Relaxed surfaces of Li8Sr (I4/mmm)

Miller indices refer to the conventional cell with roughly a = 10.1 Å, c = 4.5 Å. A slab's termination, or an adsorbate's site, needn't be the most stable one. Unless it was free, the lattice is the bulk crystal's, which may come from another functional.

A (110) slab (16 Li and 2 Sr atoms), relaxed in r2SCAN with the first 6 atoms held:
18
Lattice="4.6005 0 0 2.3002 7.0663 0 0 0 27.0771" pbc="T T F"
Li 0 0 12.114
Li 2.3 2.456 12.311
Li 4.6 4.611 12.311
Sr 2.3 0 14.766
Li 4.6 2.652 14.766
Li 2.3 4.414 14.766
Sr 0 0 7.427
Li 2.3 2.601 8.391
Li 4.6 4.466 8.391
Li 2.3 0 10.214
Li 4.6 2.281 10.339
Li 2.3 4.786 10.339
Li 2.3 2.48 17.275
Li 4.6 4.586 17.275
Li 0 0 17.41
Li 2.3 0 19.314
Li 4.6 2.349 19.379
Li 2.3 4.717 19.379

A (110) slab (32 Li and 4 Sr atoms), relaxed in r2SCAN with the first 18 atoms held:
36
Lattice="4.6005 0 0 0 14.1327 0 0 0 29.5327" pbc="T T F"
Li 0 0 12.114
Li 2.3 7.066 12.114
Li 2.3 2.456 12.311
Li 0 4.611 12.311
Li 0 9.522 12.311
Li 2.3 11.677 12.311
Sr 2.3 0 14.766
Li 0 2.652 14.766
Li 2.3 4.414 14.766
Sr 0 7.066 14.766
Li 2.3 9.718 14.766
Li 0 11.481 14.766
Li 2.3 2.456 17.222
Li 0 4.611 17.222
Li 0 9.522 17.222
Li 2.3 11.677 17.222
Li 0 0 17.418
Li 2.3 7.066 17.418
Sr 0 0.052 7.602
Li 0 9.61 8.217
Li 2.3 11.659 8.511
Li 2.3 4.655 10.067
Li 0 7.03 10.196
Li 2.3 0.081 10.303
Li 0 2.392 10.319
Li 2.3 9.336 10.295
Li 0 11.805 10.328
Li 0 2.269 19.237
Li 2.3 4.739 19.204
Li 0 7.147 19.23
Li 2.3 9.459 19.214
Li 2.3 14.096 19.337
Li 0 11.721 19.465
Li 0 4.593 21.022
Li 2.3 2.544 21.315
Sr 2.3 7.118 21.931

A (310) slab (64 Li and 8 Sr atoms), relaxed in r2SCAN with the first 26 atoms held:
72
Lattice="4.6005 0 0 0 31.6017 0 0 0 28.0407" pbc="T T F"
Li 2.3 7.108 12.046
Li 0 12.775 11.958
Li 0 22.909 12.046
Li 2.3 28.576 11.958
Li 0 5.532 12.834
Li 2.3 21.333 12.834
Li 0 15.667 12.922
Li 2.3 31.467 12.922
Li 2.3 10.667 13.232
Li 0 26.467 13.232
Li 2.3 13.739 13.886
Li 0 29.54 13.886
Sr 2.3 3.16 14.02
Sr 0 18.961 14.02
Li 0 8.382 14.155
Li 2.3 24.183 14.155
Li 0 11.455 14.808
Li 2.3 27.255 14.808
Li 2.3 6.455 15.118
Li 0 22.255 15.118
Li 0 0.788 15.206
Li 2.3 16.589 15.206
Li 0 15.013 15.994
Li 2.3 30.814 15.994
Li 2.3 9.346 16.082
Li 0 25.147 16.082
Sr 0 0.326 7.452
Li 2.3 3.594 7.714
Li 0 19.304 8.321
Li 2.3 16.785 8.457
Li 2.3 6.753 8.647
Li 0 22.674 8.666
Li 0 14.346 9.24
Li 2.3 29.607 9.171
Li 0 3.141 9.435
Li 2.3 21.207 9.76
Li 2.3 1.14 10.034
Li 0 5.897 10.089
Li 2.3 12.394 10.213
Li 0 27.893 10.186
Li 0 17.078 10.331
Sr 0 9.464 10.52
Sr 2.3 25.112 10.531
Li 2.3 4.231 10.812
Li 0 20.3 10.949
Li 0 30.717 10.953
Li 2.3 15.21 11.145
Li 2.3 18.412 11.227
Li 0 1.838 11.882
Li 2.3 20.283 16.159
Li 0 3.709 16.813
Li 0 6.911 16.896
Li 2.3 1.821 17.092
Li 2.3 23.005 17.088
Li 0 17.89 17.228
Sr 2.3 12.657 17.521
Sr 0 28.611 17.509
Li 2.3 5.043 17.71
Li 0 9.727 17.828
Li 2.3 25.83 17.855
Li 2.3 16.224 17.952
Li 0 20.981 18.006
Li 0 0.914 18.281
Li 2.3 18.98 18.606
Li 2.3 7.775 18.801
Li 0 24.116 18.87
Li 0 15.369 19.393
Li 2.3 31.049 19.374
Li 0 5.336 19.584
Li 2.3 2.817 19.719
Li 0 18.527 20.327
Sr 2.3 21.795 20.589

A (001) slab (40 Li and 5 Sr atoms), relaxed in r2SCAN:
45
Lattice="9.9933 0 0 0 9.9933 0 0 0 24.601" pbc="T T F"
Sr 0 0 7.359
Li 3.184 3.184 7.634
Li 6.809 3.184 7.634
Li 3.184 6.809 7.634
Li 6.809 6.809 7.634
Li 3.506 0 8.138
Li 6.488 0 8.138
Li 0 3.506 8.138
Li 0 6.488 8.138
Li 1.828 1.828 9.894
Li 8.165 1.828 9.894
Li 1.828 8.165 9.894
Li 8.165 8.165 9.894
Sr 4.997 4.997 10.147
Li 4.997 1.582 10.184
Li 1.582 4.997 10.184
Li 8.411 4.997 10.184
Li 4.997 8.411 10.184
Sr 0 0 12.3
Li 3.446 0 12.3
Li 6.547 0 12.3
Li 3.025 3.025 12.3
Li 6.968 3.025 12.3
Li 0 3.446 12.3
Li 0 6.547 12.3
Li 3.025 6.968 12.3
Li 6.968 6.968 12.3
Li 4.997 1.582 14.417
Li 1.582 4.997 14.417
Li 8.411 4.997 14.417
Li 4.997 8.411 14.417
Sr 4.997 4.997 14.454
Li 1.828 1.828 14.707
Li 8.165 1.828 14.707
Li 1.828 8.165 14.707
Li 8.165 8.165 14.707
Li 3.506 0 16.463
Li 6.488 0 16.463
Li 0 3.506 16.463
Li 0 6.488 16.463
Li 3.184 3.184 16.967
Li 6.809 3.184 16.967
Li 3.184 6.809 16.967
Li 6.809 6.809 16.967
Sr 0 0 17.242

A (211) slab (32 Li and 4 Sr atoms), relaxed in r2SCAN with the first 12 atoms held:
36
Lattice="7.4313 0 0 -2.136 9.6432 0 0 0 27.2447" pbc="T T F"
Li 5.295 6.408 11.818
Sr 6.007 2.977 12.02
Li 4.583 9.188 12.221
Li 2.773 3.906 13.021
Li 2.248 7.236 12.997
Li 3.672 0.66 13.133
Li -0.513 8.27 14.111
Li 0.911 1.695 14.247
Li 0.386 5.024 14.224
Li 3.871 9.385 15.023
Sr 4.583 5.953 15.225
Li 5.295 2.522 15.427
Li 3.056 1.407 8.08
Li 1.131 7.7 8.306
Li 5.495 3.04 8.51
Li 0.978 3.887 8.54
Sr 5.066 9.562 8.496
Li 5.952 5.974 9.081
Li 3.414 4.294 10.086
Li 4.318 0.362 10.291
Li 3.133 7.174 10.268
Li 1.781 1.884 10.913
Li -0.068 8.353 11.025
Li 0.799 5.484 11.068
Li 3.227 0.577 16.22
Li 2.361 3.446 16.177
Li 1.378 7.046 16.331
Li 0.026 1.756 16.977
Li -1.159 8.568 16.954
Li -0.254 4.636 17.159
Li 4.639 2.956 18.164
Li 2.181 5.043 18.705
Li 5.095 5.89 18.734
Sr 3.388 9.012 18.749
Li 2.028 1.231 18.939
Li 0.103 7.523 19.164
